Relaxed point defects in GaSbTeCd (Pmn21)

Each is one defect in a periodic cell, named by the atoms that it adds and removes. Nearby atoms may have rearranged, and its site needn't be the most stable one. Unless it was free, the lattice is the bulk crystal's, which may come from another functional.

One interstitial Sb atom (Cd12Ga12Sb13Te12, charge -1), loosely relaxed in r2SCAN+rVV10:
49
Lattice="0 8.97 -6.348 0 8.97 6.348 13.1918 0 0" pbc="T T T"
Sb 6.573 10.03 -5.004
Sb 11.021 9.967 -5.027
Sb 2.183 10.063 -4.992
Cd 6.769 12.252 -3.406
Ga 2.185 8.052 -3.327
Ga 11.031 8.041 -3.241
Ga 6.521 8.126 -3.206
Cd 11.151 11.975 -3.178
Cd 2.324 12.134 -3.138
Sb 9.021 13.358 -2.303
Sb 0.041 8.003 -1.782
Sb 4.317 8.047 -1.777
Sb 8.784 8.056 -1.82
Te 4.424 3.273 -1.474
Te 13.133 3.264 -1.483
Te 4.572 12.24 -1.478
Te 8.771 3.433 -1.414
Te 0.107 12.229 -1.379
Cd 0.038 5.781 -0.157
Cd 4.231 5.809 -0.19
Ga 0.009 0.957 -0.144
Ga 4.38 0.974 -0.112
Ga 8.781 1.103 -0.141
Cd 8.77 5.942 -0.03
Ga 0.048 9.947 -0.016
Ga 4.437 9.992 -0.027
Te 8.178 12.198 0.047
Cd 0.031 14.71 0.012
Cd 4.409 14.619 0.073
Ga 8.793 9.725 0.173
Cd 8.848 15.128 0.24
Te 6.419 5.769 1.528
Sb 11.062 9.885 1.493
Sb 2.239 9.997 1.454
Te 11.064 5.668 1.592
Sb 6.521 9.765 1.606
Te 2.161 5.616 1.711
Te 2.196 14.629 1.816
Te 11.074 14.67 1.838
Te 6.549 14.784 1.897
Ga 11.048 7.845 3.115
Ga 2.223 7.911 3.064
Cd 6.651 12.12 3.09
Cd 10.885 12.115 3.108
Cd 2.184 12.133 3.201
Ga 6.487 7.779 3.26
Sb 0.049 7.855 4.587
Sb 8.801 8.022 4.588
Sb 4.302 7.81 4.698

One interstitial Sb atom (Cd12Ga12Sb13Te12, charge -3), relaxed in r2SCAN+rVV10:
49
Lattice="0 8.97 -6.348 0 8.97 6.348 13.1918 0 0" pbc="T T T"
Ga 12.947 9.19 -5.704
Sb 6.567 10.005 -4.898
Sb 2.148 9.971 -4.841
Ga 11.913 7.914 -3.915
Sb 9.811 9.309 -3.511
Cd 2.231 12.156 -3.18
Ga 6.543 8.044 -3.064
Cd 6.596 12.088 -3.07
Ga 2.248 8.042 -3.047
Cd 10.982 11.836 -3.028
Te 0.204 3.277 -1.616
Te 8.606 3.318 -1.555
Sb 0.037 7.776 -1.627
Sb 4.396 7.878 -1.589
Sb 8.589 7.767 -1.415
Te 0.045 12.102 -1.401
Te 4.269 3.312 -1.329
Te 4.362 12.223 -1.321
Te 8.719 12.308 -1.24
Cd 13.092 14.622 -0.171
Ga 4.337 1.001 0.029
Cd 13.103 5.549 -0.008
Ga 13.096 9.836 -0.008
Ga 4.339 9.906 0.047
Cd 4.339 14.78 -0.048
Ga 8.637 9.933 0.058
Cd 8.723 14.816 0.082
Ga 8.976 0.998 0.17
Cd 8.767 5.52 0.205
Cd 4.373 5.735 0.161
Sb 11.298 2.239 0.547
Sb 2.119 9.995 1.468
Sb 10.897 10.054 1.478
Sb 6.486 10.079 1.573
Te 10.987 14.501 1.692
Te 2.131 14.825 1.664
Te 2.113 5.701 1.846
Te 6.47 14.783 1.776
Te 10.995 5.658 1.937
Te 6.533 5.671 1.969
Cd 2.278 12.352 2.935
Ga 10.953 8.008 3.12
Ga 2.132 8.021 3.203
Ga 6.603 8.049 3.24
Cd 6.391 12.342 3.158
Cd 11.013 12.18 3.297
Sb 4.354 7.991 4.632
Sb 8.819 8.008 4.71
Sb 13.126 7.957 4.654

One interstitial Sb atom (Cd12Ga12Sb13Te12, charge +2, atomic moments summing to 0.5 μB), relaxed in r2SCAN+rVV10:
49
Lattice="0 8.97 -6.348 0 8.97 6.348 13.1918 0 0" pbc="T T T"
Sb 11.055 9.88 -5.103
Sb 6.606 9.99 -4.957
Sb 2.252 9.996 -4.939
Cd 2.227 12.173 -3.279
Ga 2.232 8.01 -3.23
Ga 6.526 8.024 -3.228
Cd 6.465 12.162 -3.222
Ga 11.008 8.052 -3.148
Cd 10.944 12.257 -1.928
Sb 8.746 8.063 -1.797
Sb 0.045 7.999 -1.744
Sb 4.384 7.968 -1.71
Te 0.008 3.296 -1.488
Te 8.792 3.283 -1.456
Te 4.382 3.297 -1.411
Te 4.336 12.255 -1.386
Te 0.297 12.28 -1.186
Te 8.354 12.301 -1.011
Ga 8.767 0.891 -0.189
Ga 0.132 1.03 -0.157
Ga 4.42 0.996 -0.106
Cd 0.184 5.756 -0.149
Cd 8.798 5.888 -0.144
Cd 4.417 5.772 -0.038
Ga 4.391 9.963 -0.03
Ga 0.076 9.898 0.057
Ga 8.734 9.875 0.09
Cd 4.408 14.705 0.055
Cd 0.041 14.843 0.115
Cd 8.766 14.901 0.168
Sb 11.003 9.968 1.446
Sb 2.254 9.964 1.514
Sb 6.534 9.954 1.519
Te 11.112 5.746 1.6
Te 2.238 5.68 1.748
Te 6.631 5.658 1.695
Te 2.232 14.672 1.825
Te 11.005 14.717 1.823
Sb 9.654 3.289 1.917
Te 6.562 14.67 1.854
Ga 6.501 7.893 3.111
Cd 2.228 12.171 3.15
Cd 10.98 12.169 3.134
Ga 2.238 7.936 3.154
Ga 10.983 7.991 3.186
Cd 6.554 12.155 3.181
Sb 8.727 7.829 4.532
Sb 0.022 7.906 4.605
Sb 4.392 7.866 4.668

One interstitial Sb atom (Cd12Ga12Sb13Te12, charge -2, atomic moments summing to 0.5 μB), loosely relaxed in r2SCAN+rVV10:
49
Lattice="0 8.97 -6.348 0 8.97 6.348 13.1918 0 0" pbc="T T T"
Ga 12.995 9.144 -5.718
Sb 6.602 10.011 -4.899
Sb 2.176 9.951 -4.833
Ga 11.922 7.896 -3.935
Sb 9.779 9.307 -3.645
Cd 2.215 12.146 -3.188
Ga 6.578 8.05 -3.056
Cd 6.565 12.109 -3.085
Ga 2.249 8.021 -3.04
Cd 10.831 11.906 -2.951
Te 8.639 3.432 -1.6
Sb 0.019 7.792 -1.635
Sb 4.411 7.883 -1.589
Te 0.144 3.238 -1.548
Sb 8.669 7.882 -1.42
Te 0 12.083 -1.443
Te 4.281 3.295 -1.317
Te 4.341 12.233 -1.327
Te 8.639 12.327 -1.183
Cd 13.147 14.582 -0.17
Ga 4.362 0.967 0.026
Ga 8.886 1.172 -0.038
Cd 13.118 5.569 -0.014
Ga 13.097 9.846 -0.013
Ga 4.329 9.918 0.033
Cd 4.32 14.762 0.006
Cd 4.373 5.734 0.145
Ga 8.632 9.98 0.132
Cd 8.733 14.875 0.109
Cd 8.829 5.614 0.201
Sb 11.312 2.184 0.624
Sb 2.116 9.983 1.464
Sb 10.92 10.016 1.498
Sb 6.456 10.055 1.592
Te 11.012 14.49 1.669
Te 2.122 14.767 1.731
Te 2.121 5.684 1.832
Te 6.489 14.781 1.8
Te 6.565 5.668 1.915
Te 11.02 5.624 1.963
Cd 2.255 12.282 3.005
Ga 2.147 7.998 3.184
Ga 6.584 8.01 3.236
Ga 10.971 7.98 3.155
Cd 11.041 12.172 3.248
Cd 6.369 12.319 3.155
Sb 4.351 7.948 4.644
Sb 13.156 7.917 4.653
Sb 8.805 8.025 4.692

Sb in place of one Cd atom (Cd11Ga12Sb13Te12, charge +3), loosely relaxed in r2SCAN+rVV10:
48
Lattice="0 8.97 -6.348 0 8.97 6.348 13.1918 0 0" pbc="T T T"
Sb 6.595 9.963 -4.876
Sb 2.23 9.959 -4.818
Sb 10.96 9.958 -4.824
Ga 2.306 7.903 -3.156
Ga 10.891 7.908 -3.155
Ga 6.598 7.955 -3.2
Cd 2.193 12.105 -3.1
Cd 6.595 12.114 -3.146
Cd 10.993 12.103 -3.107
Sb 4.45 7.945 -1.651
Sb 0.003 8.064 -1.73
Sb 8.746 7.945 -1.649
Te 4.402 12.297 -1.398
Te 8.789 12.293 -1.396
Te 13.188 12.276 -1.371
Te 0.001 3.247 -1.345
Te 4.405 3.247 -1.31
Te 8.792 3.245 -1.314
Ga 4.409 0.917 -0.012
Ga 8.78 0.918 -0.014
Sb 0 5.739 0.046
Cd 4.507 5.743 -0.015
Cd 8.691 5.74 -0.016
Ga 4.427 10.014 -0.033
Ga 8.771 10.012 -0.029
Cd 13.186 14.77 0.043
Ga 0.001 0.905 0.141
Ga 0.004 10.047 0.115
Cd 4.433 14.728 0.067
Cd 8.755 14.726 0.066
Sb 2.246 10.069 1.482
Sb 6.598 10.05 1.476
Sb 10.954 10.062 1.484
Te 2.205 5.708 1.779
Te 10.986 5.705 1.781
Te 2.192 14.647 1.791
Te 6.593 14.618 1.846
Te 10.993 14.647 1.794
Te 6.597 5.656 1.853
Ga 6.594 8.006 3.119
Ga 2.205 8.095 3.187
Ga 10.983 8.09 3.191
Cd 2.301 12.224 3.221
Cd 10.899 12.221 3.219
Cd 6.597 12.157 3.259
Sb 4.417 7.879 4.633
Sb 8.77 7.879 4.634
Sb 0 7.982 4.641

Cd in place of one Te atom (Cd13Ga12Sb12Te11, charge +4), relaxed in r2SCAN+rVV10:
48
Lattice="0 8.97 -6.348 0 8.97 6.348 13.1918 0 0" pbc="T T T"
Sb 11.028 9.95 -4.99
Sb 2.264 9.948 -4.9
Sb 6.599 10.004 -4.866
Cd 10.579 12.228 -3.575
Cd 2.602 12.202 -3.422
Ga 6.574 7.952 -3.257
Ga 2.338 7.954 -3.204
Cd 6.4 12.197 -3.223
Ga 10.981 8.217 -3.052
Sb 0.083 7.936 -1.801
Sb 8.744 7.857 -1.755
Sb 4.465 7.886 -1.685
Te 0.067 3.333 -1.372
Te 4.426 3.297 -1.358
Te 8.781 3.267 -1.369
Te 8.811 12.254 -1.385
Te 4.368 12.284 -1.303
Ga 4.449 1.002 -0.058
Ga 8.706 9.831 -0.06
Ga 4.44 9.924 -0.073
Ga 8.754 0.99 -0.017
Ga 0.091 1.071 -0.025
Cd 8.84 5.74 0.015
Cd 0.049 5.803 -0.006
Cd 4.441 14.795 0.012
Cd 4.43 5.745 0.054
Cd 8.73 14.846 0.089
Ga 0.094 9.503 0.229
Cd 10.998 12.359 0.374
Cd 0.063 15.235 0.365
Sb 10.957 9.788 1.475
Sb 2.3 10.035 1.489
Sb 6.582 10.039 1.47
Te 2.197 5.728 1.785
Te 6.652 5.668 1.771
Te 11.058 5.791 1.778
Te 2.297 14.606 1.817
Te 6.578 14.606 1.809
Te 10.973 14.683 1.918
Ga 6.576 7.967 3.061
Ga 2.308 7.986 3.157
Cd 2.255 12.158 3.247
Cd 6.587 12.16 3.23
Cd 11.024 11.993 3.39
Ga 10.993 7.855 3.453
Sb 4.471 7.942 4.636
Sb 0.116 8.016 4.64
Sb 8.687 7.952 4.651

Cd in place of one Te atom (Cd13Ga12Sb12Te11, charge -2), relaxed in r2SCAN+rVV10:
48
Lattice="0 8.97 -6.348 0 8.97 6.348 13.1918 0 0" pbc="T T T"
Sb 6.552 9.963 -4.892
Sb 11.015 9.987 -4.843
Sb 2.131 10.297 -4.588
Cd 6.378 12.177 -3.268
Ga 11.053 7.893 -3.201
Ga 2.182 8.025 -3.223
Cd 10.681 12.171 -3.182
Ga 6.582 7.983 -3.123
Cd 1.523 12.214 -1.772
Sb 0.04 7.764 -1.68
Sb 4.357 7.94 -1.656
Sb 8.831 7.935 -1.706
Te 0.001 3.302 -1.384
Te 8.863 3.273 -1.375
Te 4.344 12.24 -1.352
Te 8.465 12.255 -1.384
Te 4.378 3.287 -1.348
Cd 11.989 12.357 -0.829
Ga 0.252 10.082 -0.465
Cd 0.446 14.557 -0.46
Ga 8.804 0.962 0.02
Cd 8.804 5.778 0.038
Ga 8.873 9.968 0.012
Cd 8.919 14.713 0.029
Ga 4.235 1.006 0.105
Ga 0.095 1.051 0.067
Cd 4.22 5.775 0.101
Ga 4.445 9.972 0.054
Cd 4.483 14.704 0.073
Cd 0.11 5.698 0.152
Sb 11.221 10.008 1.313
Sb 2.181 9.958 1.444
Sb 6.657 9.982 1.524
Te 11.232 14.637 1.637
Te 6.549 5.722 1.772
Te 10.992 5.707 1.828
Te 2.24 14.687 1.792
Te 6.698 14.658 1.831
Te 2.178 5.488 2.035
Ga 2.189 7.934 3.114
Cd 11.033 12.167 3.094
Ga 6.552 7.988 3.248
Ga 11.037 8.065 3.157
Cd 2.205 12.154 3.162
Cd 6.607 12.165 3.247
Sb 8.822 7.94 4.643
Sb 4.324 7.949 4.721
Sb 0.037 8.041 4.679

Cd in place of one Te atom (Cd13Ga12Sb12Te11, charge -4), relaxed in r2SCAN+rVV10:
48
Lattice="0 8.97 -6.348 0 8.97 6.348 13.1918 0 0" pbc="T T T"
Sb 10.965 9.959 -4.913
Sb 6.549 10.059 -4.864
Sb 2.156 10.272 -4.684
Cd 11.728 12.169 -3.387
Ga 6.582 8.037 -3.157
Ga 11.01 7.966 -3.154
Ga 2.163 8.085 -3.197
Cd 6.464 12.104 -2.906
Cd 1.109 12.283 -2.193
Sb 4.364 7.993 -1.665
Sb 8.791 7.987 -1.67
Sb 0.016 7.943 -1.646
Te 8.895 12.225 -1.479
Te 8.855 3.256 -1.387
Te 4.078 12.232 -1.449
Te 4.387 3.26 -1.33
Te 13.173 3.295 -1.331
Cd 11.836 12.435 -0.614
Ga 0.238 10.303 -0.398
Cd 0.49 14.44 -0.333
Ga 0.064 0.933 0.029
Ga 8.76 0.913 -0.01
Cd 8.73 5.778 0.01
Ga 4.369 10.035 0.046
Cd 4.438 14.642 0.022
Ga 4.264 0.922 0.077
Cd 0.044 5.801 0.088
Cd 4.278 5.803 0.054
Ga 8.909 10.012 0.069
Cd 8.894 14.628 0.085
Sb 11.215 9.934 1.448
Sb 2.15 9.967 1.505
Sb 6.626 10.019 1.484
Te 11.193 14.712 1.746
Te 6.533 5.607 1.8
Te 10.931 5.719 1.755
Te 6.639 14.647 1.843
Te 2.185 5.532 1.909
Te 2.277 14.708 1.88
Ga 2.18 7.91 3.121
Ga 6.557 7.937 3.138
Cd 11.053 12.178 3.099
Ga 10.961 7.995 3.217
Cd 2.18 12.155 3.219
Cd 6.593 12.152 3.259
Sb 8.728 7.84 4.673
Sb 0.026 7.901 4.684
Sb 4.367 7.896 4.664

Cd in place of one Te atom (Cd13Ga12Sb12Te11, charge -1, atomic moments summing to 0.4 μB), relaxed in r2SCAN+rVV10:
48
Lattice="0 8.97 -6.348 0 8.97 6.348 13.1918 0 0" pbc="T T T"
Sb 6.559 10.002 -4.852
Sb 10.981 10.041 -4.81
Sb 2.12 10.063 -4.745
Ga 2.172 7.885 -3.235
Cd 6.429 12.209 -3.195
Ga 6.553 7.988 -3.126
Ga 10.997 7.993 -3.119
Cd 10.804 12.26 -3.132
Cd 1.75 11.53 -2.309
Sb 0.033 7.721 -1.677
Sb 8.776 8.004 -1.666
Sb 4.335 7.913 -1.647
Te 8.841 3.304 -1.37
Te 13.178 3.318 -1.364
Te 8.584 12.324 -1.37
Te 4.359 3.317 -1.34
Te 4.315 12.234 -1.327
Cd 12.527 12.333 -1.012
Ga 0.377 9.955 -0.373
Cd 13.18 14.773 -0.118
Ga 8.789 1.002 0.022
Ga 13.171 1.053 0.026
Cd 8.765 5.81 0.019
Ga 8.861 10.041 0.018
Cd 8.864 14.812 -0.005
Ga 4.321 1.03 0.065
Ga 4.469 9.955 0.05
Cd 4.428 14.728 0.067
Cd 0.105 5.692 0.207
Cd 4.206 5.775 0.161
Sb 11.241 10.123 1.249
Sb 2.251 9.907 1.508
Sb 6.66 10.029 1.53
Te 2.166 14.589 1.735
Te 6.547 5.733 1.795
Te 10.953 5.764 1.797
Te 6.652 14.685 1.806
Te 11.022 14.724 1.798
Te 2.155 5.422 2.098
Ga 11.071 8.124 3.072
Cd 11.021 12.184 3.127
Ga 2.209 7.868 3.162
Ga 6.579 8.014 3.226
Cd 2.177 12.118 3.194
Cd 6.587 12.208 3.253
Sb 0.014 8.048 4.65
Sb 8.858 8.019 4.595
Sb 4.366 7.956 4.716

Cd in place of one Te atom (Cd13Ga12Sb12Te11, charge -3, atomic moments summing to 0.5 μB), relaxed in r2SCAN+rVV10:
48
Lattice="0 8.97 -6.348 0 8.97 6.348 13.1918 0 0" pbc="T T T"
Sb 6.553 10.02 -4.864
Sb 11.011 9.958 -4.881
Sb 2.141 10.283 -4.631
Ga 11.024 7.925 -3.167
Ga 2.174 8.045 -3.213
Cd 11.248 12.153 -3.207
Ga 6.58 8.002 -3.145
Cd 6.434 12.144 -3.053
Cd 1.24 12.261 -2.111
Sb 0.028 7.847 -1.669
Sb 4.361 7.963 -1.661
Sb 8.804 7.961 -1.679
Te 8.738 12.238 -1.46
Te 8.863 3.265 -1.382
Te 13.185 3.297 -1.358
Te 4.176 12.234 -1.428
Te 4.371 3.275 -1.341
Cd 11.922 12.416 -0.594
Ga 0.251 10.201 -0.475
Cd 0.497 14.516 -0.415
Ga 8.782 0.95 0.019
Ga 0.091 0.99 0.043
Cd 8.768 5.774 0.033
Ga 4.406 10.017 0.033
Ga 8.895 10 0.042
Cd 4.46 14.662 0.019
Ga 4.257 0.974 0.096
Cd 0.07 5.752 0.12
Cd 4.259 5.787 0.08
Cd 8.895 14.656 0.073
Sb 11.224 9.95 1.379
Sb 2.162 9.967 1.45
Sb 6.639 10.012 1.493
Te 11.214 14.673 1.696
Te 6.543 5.664 1.801
Te 10.969 5.709 1.801
Te 6.652 14.641 1.836
Te 2.264 14.69 1.827
Te 2.178 5.514 1.968
Ga 2.178 7.935 3.107
Cd 11.047 12.157 3.089
Ga 6.555 7.977 3.191
Ga 10.976 8.028 3.204
Cd 2.185 12.146 3.181
Cd 6.596 12.152 3.264
Sb 4.339 7.933 4.688
Sb 8.76 7.886 4.685
Sb 0.029 7.978 4.673

Cd in place of one Sb atom (Cd13Ga12Sb11Te12, charge +3), loosely relaxed in r2SCAN+rVV10:
48
Lattice="0 8.97 -6.348 0 8.97 6.348 13.1918 0 0" pbc="T T T"
Sb 2.268 9.983 -4.901
Sb 10.923 9.984 -4.897
Sb 6.594 10.007 -4.835
Ga 2.214 8.013 -3.16
Ga 6.595 7.979 -3.17
Ga 10.976 8.009 -3.162
Cd 2.262 12.148 -3.151
Cd 10.922 12.144 -3.14
Cd 6.587 12.16 -3.116
Sb 4.397 7.916 -1.68
Sb 8.793 7.913 -1.68
Sb 13.19 7.927 -1.74
Te -0.001 12.202 -1.463
Te 0.007 3.366 -1.383
Te 4.393 12.244 -1.356
Te 8.784 12.243 -1.358
Te 4.449 3.321 -1.337
Te 8.761 3.318 -1.339
Ga 13.189 9.923 -0.061
Ga 4.459 1.035 -0.029
Ga 8.731 1.034 -0.025
Ga 4.444 9.942 -0.023
Ga 8.733 9.944 -0.027
Cd 4.466 14.699 0.001
Cd 8.733 14.7 -0.007
Cd 4.425 5.781 0.073
Cd 8.78 5.777 0.073
Cd 13.187 5.854 0.052
Ga -0.001 1.235 0.178
Cd 0.002 14.141 0.502
Sb 11.003 10.107 1.448
Sb 6.592 10.025 1.511
Sb 2.177 10.116 1.454
Te 2.164 5.686 1.834
Te 6.601 5.666 1.844
Te 11.026 5.68 1.843
Te 2.321 14.688 1.825
Te 6.6 14.665 1.813
Te 10.873 14.684 1.822
Ga 2.578 7.996 2.939
Ga 10.612 7.995 2.941
Ga 6.597 7.976 3.131
Cd 6.605 12.206 3.201
Cd 2.282 12.23 3.276
Cd 10.928 12.223 3.27
Cd 13.176 8.934 3.951
Sb 4.474 7.943 4.705
Sb 8.719 7.946 4.705

Ga in place of one Te atom (Cd12Ga13Sb12Te11, charge +3), relaxed in r2SCAN+rVV10:
48
Lattice="0 8.97 -6.348 0 8.97 6.348 13.1918 0 0" pbc="T T T"
Sb 11.026 9.921 -4.927
Sb 2.23 9.951 -4.9
Sb 6.624 10.021 -4.848
Cd 10.635 12.191 -3.476
Cd 2.623 12.199 -3.414
Ga 2.275 7.96 -3.19
Ga 6.582 7.964 -3.231
Ga 10.956 8.022 -3.119
Cd 6.56 12.183 -3.125
Sb 0.031 7.903 -1.771
Sb 4.435 7.897 -1.696
Sb 8.744 7.867 -1.708
Te 0.014 3.313 -1.374
Te 4.416 3.295 -1.357
Te 8.808 3.278 -1.369
Te 4.401 12.282 -1.305
Te 8.873 12.26 -1.291
Ga 11.692 12.358 -0.211
Ga 4.418 9.927 -0.059
Ga 0.046 1.04 -0.032
Ga 4.452 1.007 -0.019
Ga 8.785 1 -0.014
Cd 8.821 5.731 0.049
Cd 0.038 5.764 0.019
Ga 8.733 9.87 -0.032
Cd 4.395 14.799 0.025
Cd 4.435 5.754 0.051
Cd 8.703 14.824 0.057
Ga 0.035 9.545 0.217
Cd 0.001 15.133 0.267
Sb 10.936 9.948 1.483
Sb 2.259 10.047 1.484
Sb 6.573 10.033 1.474
Te 2.205 5.731 1.798
Te 6.633 5.661 1.809
Te 11.045 5.747 1.805
Te 2.225 14.613 1.806
Te 6.553 14.621 1.813
Te 10.922 14.617 1.831
Ga 6.586 7.977 3.093
Ga 2.27 8.002 3.179
Cd 6.601 12.163 3.237
Ga 10.964 7.951 3.293
Cd 11.006 12.12 3.261
Cd 2.223 12.169 3.26
Sb 0.043 8.002 4.611
Sb 4.453 7.958 4.646
Sb 8.72 7.96 4.652

Ga in place of one Te atom (Cd12Ga13Sb12Te11, charge -3), relaxed in r2SCAN+rVV10:
48
Lattice="0 8.97 -6.348 0 8.97 6.348 13.1918 0 0" pbc="T T T"
Sb 6.575 10.031 -4.855
Sb 10.969 10.047 -4.864
Sb 2.177 10.056 -4.858
Ga 2.157 8.034 -3.158
Ga 10.994 8.03 -3.155
Ga 6.576 8.014 -3.15
Cd 1.773 12.11 -2.962
Cd 6.587 12.13 -2.989
Cd 11.389 12.125 -3.014
Sb 4.367 7.991 -1.661
Sb 8.781 7.993 -1.661
Sb 13.172 8.013 -1.638
Te 8.787 3.271 -1.35
Te 4.294 12.235 -1.399
Te 8.884 12.239 -1.403
Te 4.361 3.27 -1.346
Te 13.171 3.314 -1.335
Ga 13.149 12.392 -1.237
Ga 13.169 10.261 -0.193
Ga 4.36 0.937 0.011
Ga 8.784 0.935 0.005
Ga 13.17 0.95 -0.027
Cd 4.341 5.797 0.035
Cd 8.779 5.796 0.031
Cd 0.001 14.562 -0.009
Cd 13.167 5.836 0.053
Ga 4.336 10.007 0.065
Ga 8.824 10.011 0.063
Cd 4.346 14.672 0.06
Cd 8.818 14.663 0.066
Sb 2.096 9.969 1.494
Sb 6.58 10.008 1.501
Sb 11.058 9.967 1.502
Te 2.185 5.638 1.816
Te 6.564 5.623 1.798
Te 10.946 5.651 1.804
Te 6.576 14.658 1.835
Te 2.172 14.695 1.867
Te 10.996 14.699 1.86
Ga 6.571 7.94 3.156
Ga 2.163 7.952 3.168
Ga 10.971 7.951 3.176
Cd 2.156 12.152 3.195
Cd 6.571 12.164 3.246
Cd 10.993 12.16 3.191
Sb 4.378 7.885 4.664
Sb 8.758 7.874 4.668
Sb 13.166 7.872 4.693

Ga in place of one Te atom (Cd12Ga13Sb12Te11, charge +2, atomic moments summing to 0.5 μB), loosely relaxed in r2SCAN+rVV10:
48
Lattice="0 8.97 -6.348 0 8.97 6.348 13.1918 0 0" pbc="T T T"
Sb 2.208 9.946 -4.872
Sb 11.008 9.896 -4.911
Sb 6.614 10.025 -4.825
Cd 10.665 12.203 -3.533
Cd 2.675 12.194 -3.395
Ga 2.205 7.933 -3.181
Ga 6.571 7.97 -3.19
Ga 10.958 7.993 -3.101
Cd 6.73 12.172 -3.056
Sb 4.392 7.898 -1.69
Sb 8.743 7.922 -1.678
Sb 13.19 7.88 -1.717
Te 13.187 3.281 -1.368
Te 4.392 3.3 -1.348
Te 8.782 3.284 -1.346
Te 4.482 12.276 -1.304
Te 9.066 12.273 -1.228
Ga 12.224 12.235 -0.523
Ga 0.027 1.011 -0.015
Ga 4.429 1.01 0.001
Ga 8.768 0.991 -0.005
Cd 0.025 5.733 0.031
Cd 8.775 5.761 0.043
Ga 13.158 9.834 -0.014
Ga 4.363 9.927 -0.023
Ga 8.759 9.898 0.035
Cd 4.346 14.796 0.041
Cd 4.425 5.759 0.071
Cd 8.731 14.83 0.091
Cd 13.054 14.829 0.097
Sb 6.55 10.03 1.479
Sb 10.964 9.971 1.514
Sb 2.159 10.064 1.455
Te 2.188 5.726 1.824
Te 6.62 5.658 1.848
Te 11.018 5.773 1.797
Te 2.128 14.615 1.762
Te 6.532 14.641 1.814
Te 10.891 14.666 1.9
Ga 6.583 7.991 3.129
Ga 2.222 8.033 3.167
Cd 2.212 12.18 3.24
Cd 6.583 12.171 3.236
Ga 10.997 7.989 3.286
Cd 10.968 12.147 3.252
Sb 4.418 7.966 4.648
Sb 0.038 7.945 4.663
Sb 8.745 7.954 4.655

Ga in place of one Cd atom (Cd23Ga25Sb24Te24, charge +1), relaxed in r2SCAN+rVV10:
96
Lattice="0 8.97 -12.696 0 -8.97 -12.696 -13.1918 8.97 0" pbc="T T T"
Sb -2.212 1.047 -23.899
Te -6.553 5.687 -23.554
Cd -6.582 3.206 -22.153
Cd -2.17 3.211 -22.182
Ga -10.99 7.991 -22.212
Sb -8.792 7.942 -20.728
Sb -13.19 7.955 -20.731
Te -8.786 3.301 -20.39
Te -4.362 3.307 -20.399
Te -13.19 12.279 -20.385
Cd 0.001 -3.183 -19.005
Ga -4.379 0.993 -19.033
Cd -8.786 5.782 -18.993
Cd -4.392 5.777 -18.98
Ga -13.189 9.966 -19.032
Ga -8.809 9.958 -19.032
Sb -6.598 1.044 -17.574
Sb -2.181 1.03 -17.522
Sb -11.007 10 -17.521
Te -2.194 -3.283 -17.225
Te -10.995 5.685 -17.225
Te -6.595 5.687 -17.215
Te -2.193 5.693 -17.203
Ga -6.601 -0.972 -15.88
Ga -6.588 7.998 -15.879
Ga -2.2 7.996 -15.853
Ga -2.213 -1.014 -15.842
Cd -10.984 3.228 -15.81
Cd -6.597 3.2 -15.831
Cd -2.202 3.211 -15.809
Ga -10.977 7.955 -15.842
Cd -10.985 12.181 -15.809
Sb -8.785 -1.029 -14.376
Sb -4.413 -1.013 -14.376
Sb -4.403 7.942 -14.376
Sb -8.778 7.954 -14.377
Sb 0.001 -1.081 -14.306
Te -8.791 3.287 -14.045
Te -4.406 3.303 -14.047
Te -13.188 3.431 -13.973
Te -13.189 12.25 -14.039
Te -8.782 12.273 -14.045
Ga 0.001 -7.943 -12.65
Cd -4.403 -3.196 -12.681
Ga -8.783 0.988 -12.688
Ga -4.406 1.008 -12.689
Cd -8.787 5.773 -12.68
Ga -8.785 9.976 -12.69
Ga -4.409 9.96 -12.689
Ga -13.19 5.785 -12.64
Cd -4.429 5.78 -12.638
Cd -0.002 5.797 -12.648
Ga -13.19 9.973 -12.634
Cd -8.765 14.75 -12.636
Sb -10.98 1.046 -11.202
Sb -6.594 1.046 -11.193
Sb -2.211 1.068 -11.196
Sb -10.979 10.041 -11.195
Sb -6.598 10.016 -11.193
Te -2.093 -3.265 -10.982
Te -11.096 5.704 -10.981
Te -6.638 5.685 -10.858
Te -2.211 5.697 -10.884
Te -10.986 14.668 -10.885
Ga -6.585 -0.976 -9.509
Ga -2.172 -0.959 -9.529
Cd -11.016 3.209 -9.484
Cd -6.607 3.205 -9.456
Cd -2.201 3.232 -9.46
Ga -11.015 8.013 -9.53
Ga -6.602 7.993 -9.51
Ga -2.198 7.991 -9.517
Cd -10.986 12.205 -9.458
Sb -4.375 -1.045 -8.039
Sb -13.189 7.943 -8.021
Sb -8.813 7.924 -8.04
Sb -4.395 7.947 -8.032
Te -8.826 3.302 -7.699
Te -4.402 3.302 -7.695
Te 0.001 3.299 -7.694
Ga -4.377 0.995 -6.348
Cd -13.19 5.782 -6.278
Cd -8.798 5.775 -6.285
Cd -4.404 5.784 -6.298
Ga -13.189 9.972 -6.333
Ga -8.812 9.964 -6.349
Sb -6.591 1.044 -4.876
Sb -2.188 1.051 -4.839
Sb -10.999 10.02 -4.838
Te -10.995 5.693 -4.507
Te -6.595 5.688 -4.52
Ga -10.988 7.995 -3.155
Cd -6.591 3.201 -3.133
Cd -2.199 3.228 -3.114
Sb -13.19 7.99 -1.677
Te -4.395 3.289 -1.349
